Relaxed structures from a DFT study of Ga on Ge's site at the intrinsic stacking fault on (111) in Ge (Fd-3m)

They can include metastable forms, forms that only their symmetry keeps from distorting, and reference structures, such as a clean host or a free molecule. Many lattices were held, and may come from another functional. Learned potentials proposed many of the starting structures, and made any amorphous part.

A periodic cell with the fault and a point defect at one site (1 Ga and 191 Ge atoms, charge -1), relaxed in r2SCAN:
192
Lattice="12.0491 -6.9566 0 0 13.9131 0 0 0 26.2725" pbc="T T T"
Ge 6.022 -3.477 2.438
Ge 10.041 -3.479 2.44
Ge 0 0 2.441
Ge 4.016 0 2.44
Ge 8.033 0 2.443
Ge 2.009 3.478 2.44
Ge 6.028 3.48 2.438
Ge 10.041 3.478 2.44
Ge 0 6.953 2.439
Ge 4.017 6.956 2.443
Ge 8.033 6.957 2.44
Ge 2.008 10.434 2.44
Ge 8.03 -4.636 3.257
Ge 2.01 -1.16 3.263
Ge 6.024 -1.159 3.264
Ge 10.042 -1.161 3.264
Ge 0.001 2.32 3.263
Ge 4.021 2.321 3.257
Ge 8.034 2.319 3.264
Ge 2.009 5.796 3.264
Ge 6.027 5.798 3.264
Ge 10.041 5.797 3.263
Ge 0.001 9.271 3.257
Ge 4.016 9.276 3.264
Ge 8.03 -4.637 5.715
Ge 2.006 -1.159 5.722
Ge 6.023 -1.159 5.725
Ge 10.041 -1.162 5.726
Ge 0 2.316 5.722
Ge 4.019 2.32 5.715
Ge 8.033 2.32 5.725
Ge 2.007 5.795 5.726
Ge 6.026 5.797 5.725
Ge 10.043 5.798 5.722
Ge 0 9.272 5.715
Ge 4.015 9.276 5.725
Ge 10.035 -5.794 6.537
Ge 4.014 -2.317 6.548
Ge 8.032 -2.32 6.543
Ge 2.015 1.163 6.538
Ge 6.024 1.161 6.543
Ge 10.043 1.159 6.543
Ge 0 4.634 6.548
Ge 4.018 4.637 6.543
Ge 8.036 4.639 6.548
Ge 2.007 8.115 6.543
Ge 6.025 8.118 6.543
Ge 0.001 11.586 6.538
Ge 8.036 -2.324 9.002
Ge 1.99 1.148 8.989
Ge 6.019 1.157 9.002
Ge 10.041 1.163 9.002
Ge -0.001 4.631 9.008
Ge 4.011 4.633 9.002
Ge 8.037 4.639 9.008
Ge 2.006 8.12 9.002
Ge 6.029 8.113 9.002
Ge 10.058 8.104 8.988
Ge -0.001 11.612 8.989
Ge 4.011 11.596 9.008
Ge 6.023 -3.478 9.823
Ge 10.04 -3.492 9.828
Ge 4.007 0.006 9.828
Ge 8.032 -0.001 9.819
Ge 2.009 3.465 9.828
Ge 6.026 3.479 9.823
Ge 10.051 3.483 9.827
Ge -0.001 6.954 9.823
Ge 4.016 6.956 9.819
Ge 8.042 6.963 9.827
Ge 1.998 10.439 9.828
Ge 0 13.911 9.846
Ge 6.019 -3.475 12.301
Ge 10.026 -3.494 12.309
Ga 0.002 -0.002 12.292
Ge 4.013 0.02 12.309
Ge 8.033 0 12.296
Ge 2.025 3.464 12.309
Ge 6.032 3.482 12.302
Ge 10.061 3.471 12.309
Ge 0 6.948 12.302
Ge 4.017 6.957 12.296
Ge 8.038 6.977 12.308
Ge 1.989 10.428 12.309
Ge 4.004 -2.313 13.109
Ge 8.029 -2.314 13.113
Ge 1.986 1.146 13.11
Ge 6.032 1.159 13.113
Ge 10.036 1.151 13.114
Ge -0.001 4.623 13.109
Ge 4.02 4.644 13.113
Ge 8.044 4.644 13.109
Ge 2.011 8.108 13.113
Ge 6.017 8.115 13.113
Ge 10.064 8.101 13.109
Ge -0.001 11.618 13.109
Ge 10.033 -5.793 15.578
Ge 4.013 -2.317 15.589
Ge 8.034 -2.319 15.591
Ge 2.018 1.164 15.579
Ge 6.025 1.159 15.591
Ge 10.041 1.159 15.592
Ge 0.001 4.633 15.589
Ge 4.016 4.638 15.592
Ge 8.037 4.64 15.589
Ge 2.009 8.116 15.592
Ge 6.025 8.115 15.592
Ge 0.001 11.583 15.579
Ge 6.024 -3.477 16.411
Ge 10.042 -3.482 16.416
Ge 0.002 0 16.395
Ge 4.016 0.003 16.416
Ge 8.034 0 16.414
Ge 2.01 3.475 16.417
Ge 6.029 3.481 16.411
Ge 10.046 3.48 16.417
Ge 0.001 6.954 16.412
Ge 4.018 6.957 16.414
Ge 8.037 6.959 16.416
Ge 2.006 10.436 16.417
Ge 6.025 -3.478 18.87
Ge 10.042 -3.476 18.872
Ge 0.001 0 18.854
Ge 4.018 -0.002 18.872
Ge 8.033 0 18.872
Ge 2.008 3.481 18.872
Ge 6.025 3.478 18.87
Ge 10.039 3.477 18.872
Ge 0 6.956 18.87
Ge 4.016 6.957 18.872
Ge 8.031 6.955 18.872
Ge 2.011 10.434 18.872
Ge 8.034 -4.638 19.69
Ge 2.006 -1.158 19.688
Ge 6.026 -1.16 19.693
Ge 10.042 -1.158 19.693
Ge 0.001 2.315 19.687
Ge 4.017 2.319 19.69
Ge 8.032 2.319 19.693
Ge 2.009 5.798 19.693
Ge 6.025 5.797 19.693
Ge 10.045 5.799 19.687
Ge 0.001 9.276 19.69
Ge 4.018 9.275 19.693
Ge 2.008 -1.159 22.147
Ge 0.001 2.318 22.147
Ge 10.042 5.797 22.147
Ge 8.033 -4.638 22.15
Ge 6.026 -1.16 22.152
Ge 10.042 -1.159 22.152
Ge 4.017 2.319 22.151
Ge 8.033 2.318 22.152
Ge 2.009 5.798 22.153
Ge 6.024 5.796 22.152
Ge 0.001 9.275 22.151
Ge 4.018 9.275 22.152
Ge 10.042 -5.797 22.971
Ge 4.016 -2.318 22.97
Ge 8.034 -2.319 22.974
Ge 2.009 1.159 22.971
Ge 6.025 1.159 22.974
Ge 10.042 1.16 22.974
Ge 0.001 4.637 22.971
Ge 4.017 4.638 22.974
Ge 8.035 4.638 22.971
Ge 2.009 8.117 22.974
Ge 6.026 8.116 22.973
Ge 0.001 11.595 22.971
Ge 10.042 -5.797 25.431
Ge 4.016 -2.318 25.429
Ge 8.033 -2.319 25.433
Ge 2.009 1.159 25.431
Ge 6.025 1.159 25.433
Ge 10.042 1.159 25.433
Ge 0 4.636 25.43
Ge 4.017 4.637 25.433
Ge 8.035 4.638 25.429
Ge 2.009 8.115 25.433
Ge 6.025 8.116 25.432
Ge 0.001 11.594 25.431
Ge 6.023 -3.477 26.252
Ge 10.042 -3.478 26.253
Ge 0.001 0 26.254
Ge 4.017 0 26.253
Ge 8.034 0 26.255
Ge 2.009 3.478 26.253
Ge 6.028 3.479 26.252
Ge 10.042 3.478 26.253
Ge 0.001 6.954 26.252
Ge 4.017 6.957 26.255
Ge 8.034 6.957 26.253
Ge 2.009 10.435 26.253

A periodic cell with the fault and a point defect at one site (1 Ga and 191 Ge atoms, charge -1), relaxed in r2SCAN:
192
Lattice="12.0491 -6.9566 0 0 13.9131 0 0 0 26.2725" pbc="T T T"
Ge 6.021 -3.477 2.439
Ge 10.042 -3.481 2.443
Ge 0 0 2.446
Ge 4.014 0 2.443
Ge 8.033 0 2.445
Ge 2.008 3.476 2.443
Ge 6.028 3.48 2.439
Ge 10.042 3.48 2.443
Ge 0 6.952 2.439
Ge 4.016 6.956 2.445
Ge 8.035 6.957 2.443
Ge 2.007 10.436 2.443
Ge 8.028 -4.635 3.258
Ge 2.008 -1.159 3.272
Ge 6.023 -1.159 3.265
Ge 10.042 -1.162 3.265
Ge 0.001 2.318 3.272
Ge 4.022 2.322 3.258
Ge 8.035 2.32 3.265
Ge 2.009 5.795 3.265
Ge 6.027 5.798 3.264
Ge 10.042 5.797 3.272
Ge 0.001 9.269 3.258
Ge 4.015 9.277 3.265
Ge 8.033 -4.638 5.714
Ge 2 -1.155 5.732
Ge 6.022 -1.159 5.726
Ge 10.042 -1.163 5.726
Ge 0.001 2.308 5.732
Ge 4.017 2.319 5.714
Ge 8.035 2.32 5.725
Ge 2.008 5.794 5.726
Ge 6.028 5.798 5.725
Ge 10.05 5.802 5.732
Ge 0 9.274 5.714
Ge 4.014 9.277 5.725
Ge 4.011 -2.316 6.546
Ge 8.03 -2.321 6.541
Ge 6.026 1.163 6.541
Ge 10.044 1.157 6.541
Ge 0.001 4.631 6.546
Ge 4.02 4.636 6.541
Ge 8.039 4.641 6.546
Ge 2.006 8.114 6.541
Ge 6.025 8.119 6.541
Ge 10.029 -5.79 6.556
Ge 2.022 1.167 6.556
Ge 0.001 11.579 6.556
Ge 4.005 -2.314 9.007
Ge 8.029 -2.315 9.001
Ge 1.984 1.145 9.007
Ge 6.03 1.159 9
Ge 10.037 1.153 9
Ge -0.001 4.625 9.007
Ge 4.019 4.642 9
Ge 8.042 4.643 9.006
Ge 2.01 8.11 9
Ge 6.018 8.115 9
Ge 10.065 8.1 9.007
Ge -0.001 11.621 9.007
Ge 6.019 -3.476 9.811
Ge 10.026 -3.494 9.803
Ga 0.001 -0.001 9.818
Ge 4.012 0.019 9.803
Ge 8.033 -0.001 9.812
Ge 2.023 3.464 9.803
Ge 6.03 3.481 9.811
Ge 10.06 3.472 9.803
Ge 0 6.949 9.811
Ge 4.016 6.956 9.812
Ge 8.038 6.975 9.803
Ge 1.989 10.429 9.803
Ge 6.024 -3.477 12.29
Ge 10.041 -3.491 12.285
Ge 0.001 0 12.265
Ge 4.007 0.007 12.285
Ge 8.034 0 12.29
Ge 2.01 3.466 12.285
Ge 6.027 3.48 12.29
Ge 10.053 3.484 12.285
Ge 0.001 6.955 12.29
Ge 4.017 6.957 12.29
Ge 8.044 6.963 12.285
Ge 1.998 10.441 12.285
Ge 10.059 -5.808 13.128
Ge 4.012 -2.317 13.108
Ge 8.037 -2.322 13.112
Ge 1.991 1.149 13.128
Ge 6.02 1.157 13.112
Ge 10.041 1.164 13.112
Ge 0 4.632 13.108
Ge 4.012 4.635 13.112
Ge 8.038 4.64 13.108
Ge 2.008 8.121 13.112
Ge 6.029 8.113 13.112
Ge 0 11.614 13.128
Ge 10.036 -5.794 15.598
Ge 4.015 -2.318 15.587
Ge 8.034 -2.319 15.59
Ge 2.014 1.163 15.598
Ge 6.024 1.16 15.589
Ge 10.041 1.16 15.59
Ge 0.001 4.636 15.587
Ge 4.016 4.637 15.59
Ge 8.035 4.639 15.587
Ge 2.008 8.117 15.589
Ge 6.026 8.116 15.59
Ge 0.001 11.588 15.598
Ge 6.025 -3.477 16.412
Ge 10.042 -3.476 16.419
Ge 0.001 0 16.413
Ge 4.019 0 16.419
Ge 8.034 0.001 16.413
Ge 2.01 3.48 16.419
Ge 6.027 3.48 16.412
Ge 10.041 3.478 16.419
Ge 0.001 6.956 16.412
Ge 4.018 6.957 16.413
Ge 8.033 6.957 16.419
Ge 2.011 10.435 16.419
Ge 6.024 -3.478 18.871
Ge 10.041 -3.476 18.875
Ge 0 0 18.869
Ge 4.018 -0.002 18.875
Ge 8.033 0 18.871
Ge 2.007 3.481 18.875
Ge 6.024 3.478 18.871
Ge 10.038 3.477 18.875
Ge 0 6.956 18.871
Ge 4.016 6.956 18.871
Ge 8.031 6.955 18.875
Ge 2.011 10.434 18.875
Ge 8.033 -4.638 19.692
Ge 2.008 -1.159 19.693
Ge 6.026 -1.16 19.695
Ge 10.041 -1.157 19.695
Ge 0 2.318 19.693
Ge 4.017 2.319 19.693
Ge 8.032 2.318 19.695
Ge 2.009 5.799 19.695
Ge 6.024 5.797 19.695
Ge 10.042 5.798 19.693
Ge 0.001 9.276 19.693
Ge 4.018 9.275 19.695
Ge 8.033 -4.638 22.153
Ge 2.008 -1.159 22.152
Ge 6.026 -1.16 22.154
Ge 10.041 -1.158 22.154
Ge 0 2.318 22.152
Ge 4.016 2.319 22.153
Ge 8.032 2.318 22.154
Ge 2.008 5.798 22.154
Ge 6.024 5.796 22.154
Ge 10.041 5.797 22.152
Ge 0 9.275 22.153
Ge 4.017 9.275 22.154
Ge 10.041 -5.797 22.975
Ge 4.016 -2.318 22.973
Ge 8.034 -2.319 22.976
Ge 2.009 1.16 22.975
Ge 6.025 1.159 22.976
Ge 10.041 1.16 22.976
Ge 0.001 4.637 22.973
Ge 4.016 4.638 22.976
Ge 8.034 4.638 22.973
Ge 2.009 8.117 22.976
Ge 6.026 8.116 22.976
Ge 0 11.595 22.975
Ge 10.041 -5.798 25.434
Ge 4.015 -2.318 25.432
Ge 8.033 -2.319 25.435
Ge 2.008 1.159 25.435
Ge 6.024 1.159 25.436
Ge 10.041 1.16 25.436
Ge 0 4.636 25.432
Ge 4.016 4.637 25.436
Ge 8.034 4.638 25.432
Ge 2.008 8.116 25.436
Ge 6.025 8.116 25.435
Ge 0 11.595 25.435
Ge 6.023 -3.477 26.253
Ge 10.042 -3.479 26.257
Ge 0 0 26.259
Ge 4.016 0 26.257
Ge 8.033 0 26.257
Ge 2.008 3.478 26.256
Ge 6.028 3.48 26.253
Ge 10.042 3.479 26.256
Ge 0.001 6.954 26.253
Ge 4.017 6.957 26.257
Ge 8.034 6.956 26.256
Ge 2.009 10.436 26.256

A periodic cell with the fault and a point defect at one site (1 Ga and 191 Ge atoms, charge -1), relaxed in r2SCAN:
192
Lattice="12.0491 -6.9566 0 0 13.9131 0 0 0 26.2725" pbc="T T T"
Ge 6.024 -3.477 2.445
Ge 10.038 -3.477 2.436
Ge 0.002 0.001 2.444
Ge 4.014 0.001 2.444
Ge 8.032 0.001 2.445
Ge 2.008 3.476 2.444
Ge 6.027 3.48 2.436
Ge 10.042 3.479 2.445
Ge 0 6.956 2.445
Ge 4.016 6.955 2.445
Ge 8.034 6.957 2.445
Ge 2.008 10.432 2.436
Ge 8.034 -4.636 3.264
Ge 12.042 -4.633 3.261
Ge 6.023 -1.158 3.267
Ge 10.04 -1.16 3.264
Ge 4.024 2.323 3.261
Ge 8.033 2.321 3.264
Ge 2.009 5.796 3.267
Ge 6.026 5.797 3.264
Ge 10.043 5.799 3.267
Ge 0.002 9.275 3.264
Ge 4.016 9.275 3.264
Ge 2.009 12.746 3.261
Ge 8.038 -4.64 5.726
Ge 6.021 -1.157 5.729
Ge 10.045 -1.163 5.726
Ge 2.008 -1.139 5.715
Ge 0.017 2.309 5.715
Ge 3.998 2.309 5.716
Ge 8.027 2.317 5.726
Ge 2.008 5.793 5.729
Ge 6.02 5.794 5.726
Ge 10.045 5.799 5.729
Ge 0.001 9.281 5.726
Ge 4.016 9.282 5.726
Ge 10.051 -5.792 6.547
Ge 4.009 -2.312 6.547
Ge 8.033 -2.318 6.541
Ge 6.015 1.164 6.547
Ge 10.041 1.16 6.538
Ge 0.001 4.628 6.547
Ge 4.016 4.628 6.547
Ge 8.034 4.638 6.542
Ge 2.009 8.116 6.541
Ge 6.025 8.116 6.538
Ge 0.009 11.601 6.547
Ge 2.008 1.16 6.57
Ge 4.029 -2.305 9.009
Ge 8.038 -2.323 9.002
Ge 6.018 1.14 9.009
Ga 2.004 1.157 9
Ge 10.039 1.158 8.997
Ge 0.018 4.642 9.009
Ge 3.996 4.642 9.009
Ge 8.025 4.633 9.002
Ge 12.034 4.65 9.009
Ge 2.007 8.123 9.002
Ge 6.023 8.115 8.997
Ge 10.044 8.096 9.009
Ge 10.051 -3.485 9.808
Ge 0.02 0.012 9.807
Ge 3.993 0.013 9.807
Ge 8.038 0 9.81
Ge 12.045 0.005 9.81
Ge 2.007 3.452 9.807
Ge 6.013 3.472 9.808
Ge 10.037 3.472 9.81
Ge 4.019 6.962 9.81
Ge 8.025 6.957 9.81
Ge 2.008 10.447 9.808
Ge 6.027 10.429 9.81
Ge 6.024 -3.478 12.289
Ge 10.045 -3.479 12.287
Ge 4.026 -0.004 12.277
Ge 8.033 0.002 12.289
Ge 2.009 3.489 12.278
Ge 6.023 3.478 12.288
Ge 10.043 3.479 12.289
Ge 0 6.956 12.289
Ge 4.018 6.956 12.289
Ge 8.034 6.958 12.289
Ge 12.041 6.952 12.278
Ge 2.009 10.439 12.288
Ge 10.043 -5.799 13.119
Ge 4.017 -2.315 13.119
Ge 8.034 -2.32 13.113
Ge 2.008 1.16 13.099
Ge 6.022 1.158 13.119
Ge 10.041 1.159 13.115
Ge 0.003 4.636 13.119
Ge 4.013 4.636 13.119
Ge 8.031 4.637 13.113
Ge 2.008 8.118 13.113
Ge 6.024 8.116 13.115
Ge 0 11.597 13.119
Ge 10.04 -5.796 15.593
Ge 4.017 -2.32 15.593
Ge 8.034 -2.319 15.59
Ge 2.009 1.16 15.576
Ge 6.026 1.161 15.593
Ge 10.042 1.16 15.591
Ge -0.001 4.639 15.593
Ge 4.018 4.639 15.593
Ge 8.034 4.638 15.59
Ge 2.009 8.117 15.59
Ge 6.025 8.116 15.591
Ge 0.001 11.593 15.593
Ge 6.026 -3.478 16.416
Ge 10.042 -3.477 16.418
Ge 0.004 0.002 16.412
Ge 4.015 0.002 16.412
Ge 8.034 0.001 16.416
Ge 2.01 3.476 16.412
Ge 6.027 3.48 16.418
Ge 10.042 3.479 16.416
Ge 0.001 6.958 16.416
Ge 4.018 6.958 16.416
Ge 8.034 6.957 16.416
Ge 2.01 10.435 16.418
Ge 6.025 -3.479 18.873
Ge 10.041 -3.479 18.875
Ge 0.001 0 18.87
Ge 4.016 0 18.87
Ge 8.033 -0.001 18.873
Ge 2.008 3.477 18.87
Ge 6.025 3.478 18.875
Ge 10.04 3.478 18.873
Ge 0 6.957 18.873
Ge 4.016 6.957 18.873
Ge 8.032 6.956 18.873
Ge 2.008 10.435 18.875
Ge 8.033 -4.638 19.695
Ge 2.009 -1.158 19.693
Ge 6.024 -1.159 19.692
Ge 10.042 -1.159 19.695
Ge 0.001 2.319 19.693
Ge 4.016 2.319 19.694
Ge 8.033 2.318 19.695
Ge 2.009 5.796 19.692
Ge 6.025 5.798 19.695
Ge 10.043 5.798 19.691
Ge 0 9.276 19.695
Ge 4.017 9.276 19.695
Ge 8.033 -4.638 22.154
Ge 2.008 -1.159 22.154
Ge 6.024 -1.159 22.151
Ge 10.041 -1.159 22.154
Ge 0 2.318 22.153
Ge 4.016 2.319 22.154
Ge 8.033 2.318 22.154
Ge 2.008 5.796 22.151
Ge 6.024 5.797 22.154
Ge 10.042 5.798 22.151
Ge 0 9.275 22.154
Ge 4.017 9.275 22.154
Ge 10.042 -5.797 22.975
Ge 4.017 -2.318 22.975
Ge 8.032 -2.318 22.973
Ge 2.009 1.16 22.977
Ge 6.025 1.159 22.975
Ge 10.041 1.159 22.977
Ge 0.001 4.638 22.975
Ge 4.017 4.638 22.975
Ge 8.035 4.639 22.973
Ge 2.009 8.114 22.973
Ge 6.025 8.116 22.976
Ge 0 11.595 22.975
Ge 10.041 -5.797 25.434
Ge 4.016 -2.319 25.434
Ge 8.03 -2.317 25.431
Ge 2.008 1.16 25.436
Ge 6.025 1.16 25.434
Ge 10.041 1.16 25.436
Ge 0 4.638 25.434
Ge 4.017 4.638 25.434
Ge 8.035 4.639 25.431
Ge 2.008 8.113 25.431
Ge 6.025 8.116 25.436
Ge 0 11.595 25.434
Ge 6.025 -3.478 26.257
Ge 10.038 -3.476 26.251
Ge 0 0 26.257
Ge 4.018 0 26.257
Ge 8.033 0 26.257
Ge 2.009 3.479 26.257
Ge 6.028 3.48 26.251
Ge 10.042 3.479 26.257
Ge 0.001 6.956 26.257
Ge 4.017 6.956 26.257
Ge 8.034 6.957 26.257
Ge 2.009 10.431 26.251

A periodic cell with the fault and a point defect at one site (1 Ga and 191 Ge atoms, charge -1), relaxed in r2SCAN:
192
Lattice="12.0491 -6.9566 0 0 13.9131 0 0 0 26.2725" pbc="T T T"
Ge -0.001 0.002 0.011
Ga 12.047 -6.955 2.441
Ge 6.03 -3.481 2.445
Ge 8.031 0 2.443
Ge 6.017 3.475 2.445
Ge -0.001 6.965 2.445
Ge 4.016 6.958 2.443
Ge 10.059 -3.472 2.454
Ge 4.01 -0.018 2.454
Ge 1.988 3.485 2.455
Ge 10.026 3.493 2.454
Ge 8.037 6.939 2.454
Ge 2.021 10.451 2.454
Ge 8.043 -4.642 3.248
Ge 1.982 -1.143 3.247
Ge 0 2.293 3.247
Ge 4.005 2.314 3.249
Ge 10.064 5.812 3.247
Ge -0.001 9.289 3.248
Ge 6.029 -1.159 3.252
Ge 10.038 -1.153 3.252
Ge 8.029 2.315 3.252
Ge 2.011 5.804 3.252
Ge 6.018 5.798 3.252
Ge 4.019 9.273 3.252
Ge 8.037 -4.64 5.711
Ge 2.02 -1.165 5.7
Ge 6.024 -1.162 5.714
Ge 10.043 -1.157 5.714
Ge -0.001 2.335 5.701
Ge 4.011 2.316 5.711
Ge 8.03 2.321 5.714
Ge 2.006 5.799 5.714
Ge 6.024 5.795 5.714
Ge 10.027 5.791 5.7
Ge 0 9.283 5.711
Ge 4.018 9.278 5.714
Ge 10.049 -5.8 6.524
Ge 4.017 -2.318 6.541
Ge 8.035 -2.319 6.53
Ge 2 1.156 6.524
Ge 6.023 1.159 6.53
Ge 10.042 1.163 6.53
Ge 0 4.64 6.542
Ge 4.015 4.637 6.53
Ge 8.032 4.638 6.541
Ge 2.008 8.12 6.53
Ge 6.026 8.116 6.53
Ge 0 11.606 6.524
Ge 10.04 -5.797 8.983
Ge 4.02 -2.321 8.995
Ge 8.033 -2.32 8.989
Ge 2.007 1.159 8.983
Ge 6.023 1.159 8.989
Ge 10.041 1.161 8.989
Ge -0.001 4.643 8.995
Ge 4.015 4.636 8.989
Ge 8.027 4.635 8.995
Ge 2.007 8.118 8.989
Ge 6.025 8.115 8.989
Ge -0.001 11.595 8.983
Ge 6.027 -3.48 9.818
Ge 10.042 -3.479 9.813
Ge 0 0.001 9.811
Ge 4.015 0 9.813
Ge 8.033 0 9.812
Ge 2.007 3.478 9.813
Ge 6.022 3.477 9.818
Ge 10.042 3.48 9.813
Ge 0 6.961 9.818
Ge 4.016 6.957 9.812
Ge 8.034 6.957 9.813
Ge 2.007 10.437 9.813
Ge 6.027 -3.478 12.293
Ge 10.041 -3.478 12.289
Ge 0.001 0.001 12.288
Ge 4.017 0.002 12.289
Ge 8.034 0.001 12.289
Ge 2.01 3.479 12.289
Ge 6.024 3.479 12.293
Ge 10.043 3.479 12.289
Ge 0.001 6.96 12.293
Ge 4.017 6.958 12.289
Ge 8.034 6.958 12.289
Ge 2.009 10.436 12.289
Ge 10.041 -5.797 13.119
Ge 4.016 -2.318 13.117
Ge 8.034 -2.318 13.119
Ge 2.008 1.16 13.119
Ge 6.025 1.159 13.119
Ge 10.04 1.161 13.119
Ge 0 4.638 13.116
Ge 4.016 4.639 13.119
Ge 8.033 4.639 13.117
Ge 2.009 8.117 13.119
Ge 6.024 8.116 13.12
Ge 0 11.596 13.119
Ge 10.042 -5.796 15.595
Ge 4.016 -2.317 15.593
Ge 8.034 -2.317 15.596
Ge 2.009 1.161 15.595
Ge 6.026 1.161 15.595
Ge 10.041 1.161 15.595
Ge 0.001 4.638 15.592
Ge 4.017 4.64 15.595
Ge 8.034 4.64 15.592
Ge 2.01 8.117 15.595
Ge 6.025 8.117 15.596
Ge 0.001 11.596 15.595
Ge 6.025 -3.476 16.418
Ge 10.043 -3.476 16.42
Ge 0.002 0.002 16.421
Ge 4.018 0.002 16.42
Ge 8.034 0.002 16.421
Ge 2.01 3.48 16.419
Ge 6.028 3.481 16.418
Ge 10.042 3.48 16.42
Ge 0.002 6.956 16.417
Ge 4.018 6.958 16.421
Ge 8.034 6.958 16.42
Ge 2.01 10.437 16.42
Ge 6.022 -3.476 18.875
Ge 10.041 -3.478 18.877
Ge 0 0.001 18.879
Ge 4.016 0.001 18.877
Ge 8.033 0.001 18.879
Ge 2.008 3.479 18.877
Ge 6.027 3.48 18.874
Ge 10.041 3.479 18.877
Ge 0 6.955 18.874
Ge 4.016 6.957 18.879
Ge 8.033 6.957 18.877
Ge 2.008 10.436 18.877
Ge 8.03 -4.635 19.693
Ge 2.009 -1.159 19.7
Ge 6.025 -1.158 19.7
Ge 10.042 -1.159 19.699
Ge 0.001 2.321 19.7
Ge 4.02 2.322 19.693
Ge 8.034 2.32 19.699
Ge 2.009 5.797 19.699
Ge 6.026 5.798 19.699
Ge 10.041 5.798 19.7
Ge 0.001 9.273 19.693
Ge 4.016 9.277 19.699
Ge 8.03 -4.636 22.151
Ge 2.006 -1.157 22.159
Ge 6.023 -1.159 22.161
Ge 10.041 -1.16 22.16
Ge 0 2.317 22.159
Ge 4.019 2.321 22.151
Ge 8.033 2.32 22.16
Ge 2.008 5.797 22.16
Ge 6.025 5.798 22.16
Ge 10.043 5.799 22.159
Ge 0 9.273 22.151
Ge 4.015 9.277 22.16
Ge 10.034 -5.792 22.975
Ge 4.015 -2.317 22.982
Ge 8.032 -2.319 22.98
Ge 2.016 1.165 22.976
Ge 6.025 1.161 22.98
Ge 10.043 1.16 22.98
Ge 0 4.637 22.982
Ge 4.018 4.637 22.98
Ge 8.035 4.639 22.982
Ge 2.007 8.116 22.98
Ge 6.025 8.118 22.98
Ge 0 11.587 22.976
Ge 10.057 -5.806 25.43
Ge 4.011 -2.316 25.444
Ge 8.037 -2.322 25.441
Ge 1.99 1.15 25.43
Ge 6.018 1.157 25.441
Ge 10.041 1.166 25.441
Ge 0 4.634 25.443
Ge 4.011 4.635 25.441
Ge 8.036 4.641 25.443
Ge 2.007 8.123 25.441
Ge 6.029 8.114 25.441
Ge -0.001 11.615 25.43
Ge 6.023 -3.477 26.256
Ge 10.042 -3.487 26.262
Ge 4.006 0.006 26.262
Ge 8.032 0.001 26.255
Ge 2.007 3.469 26.263
Ge 6.025 3.479 26.256
Ge 10.049 3.485 26.262
Ge 0 6.957 26.256
Ge 4.016 6.957 26.255
Ge 8.042 6.962 26.262
Ge 1.999 10.442 26.263
